Relaxed structures: C2/c BeP2(11-1) on P-3m1 HfS2(0001)

1 cell of BeP2(11-1) on 6 of HfS2(0001), with [1-10] along [11-20]; the film is strained by +2.6% and +2.5% in the plane and −0.8% along its normal. The learned potential PET-MAD placed the film on the substrate, for up to three pairs of terminations. DFT then relaxed up to 6 Å on each side of the interface, with the rest of the substrate held and the rest of the film rigid, and the same atoms of each slab alone.

The strained slab of C2/c BeP2(11-1) alone (32 Be and 64 P atoms), relaxed in r2SCAN+rVV10:
96
Lattice="-7.2596 0 0 1.8149 -9.4306 0 0 0 34.56" pbc="T T F"
P -5.426 -7.138 6.696
P -3.656 -3.973 6.699
P 0.045 -3.997 6.704
Be -1.809 -7.03 7.264
Be -5.449 -0.887 7.363
Be -1.793 -0.872 7.358
Be -5.428 -5.085 7.535
P -1.813 -4.944 7.497
P -3.655 -8.157 7.577
P 0.046 -8.141 7.562
P -0.003 -1.977 7.572
P -3.609 -1.948 7.575
P -5.428 -5.024 9.681
Be -1.812 -4.97 9.652
P -3.638 -8.145 9.81
P 0.026 -8.11 9.789
P -3.648 -1.819 9.82
P 0.031 -1.838 9.821
Be -1.78 -9.105 10.436
Be -5.462 -9.127 10.451
P -3.598 -6.026 10.495
P -0.012 -6.002 10.481
Be -5.428 -3.004 10.487
P -1.815 -2.934 10.454
P -5.406 -9.2 12.608
P -1.839 -9.178 12.604
P -5.421 -2.872 12.63
Be -1.816 -2.813 12.599
Be -3.646 -6.111 12.683
Be 0.034 -6.089 12.663
P -5.456 -7.104 13.347
P -1.786 -7.065 13.316
P -3.591 -3.961 13.308
P -0.017 -3.938 13.278
P -1.816 -0.772 13.325
Be -5.431 -0.839 13.386
Be -1.814 -0.76 15.441
P -5.409 -7.085 15.545
P -1.833 -7.064 15.517
P -3.636 -3.961 15.51
P 0.025 -3.925 15.476
P -5.424 -0.823 15.502
Be -3.609 -8.211 16.222
P -0.005 -8.154 16.19
Be -5.461 -4.934 16.158
Be -1.778 -4.918 16.15
P -3.59 -1.85 16.229
P -0.021 -1.829 16.212
Be -0.004 -8.043 18.329
P -5.408 -4.999 18.338
P -1.841 -4.978 18.334
P -3.609 -8.102 18.36
Be -3.649 -1.911 18.413
Be 0.032 -1.889 18.393
P -5.464 -9.169 19.008
P -1.779 -9.191 19.038
P -1.789 -2.865 19.046
Be -3.619 -6.069 19.116
P -0.003 -6.003 19.055
P -5.459 -2.904 19.077
P -5.422 -9.155 21.206
P -1.824 -9.192 21.24
P -3.612 -6.053 21.232
Be -0.002 -5.99 21.171
P -1.835 -2.863 21.247
P -5.412 -2.885 21.275
P -5.468 -7.059 21.942
P -0.008 -3.954 21.92
Be -5.464 -0.734 21.888
Be -1.781 -0.717 21.88
P -1.778 -7.08 21.959
Be -3.612 -4.011 21.952
Be -5.409 -7.11 24.109
Be -1.831 -7.143 24.146
P -3.613 -3.868 24.089
Be -0.002 -3.821 24.068
P -5.423 -0.814 24.076
P -1.826 -0.786 24.069
P -5.447 -4.964 24.731
P -1.797 -4.981 24.737
P -3.647 -8.143 24.774
P 0.038 -8.098 24.759
Be -3.616 -1.834 24.885
P -0.004 -1.796 24.868
P -3.665 -8.123 27.003
P 0.04 -8.1 26.995
P -5.43 -4.859 26.982
P -1.817 -4.892 26.98
Be 0 -1.758 27.024
P -3.615 -1.909 27.052
Be -3.639 -5.958 27.191
Be 0.024 -5.939 27.183
Be -1.806 -9.243 27.285
P -1.771 -2.86 27.844
P -5.471 -2.834 27.843
P -5.452 -9.121 27.867
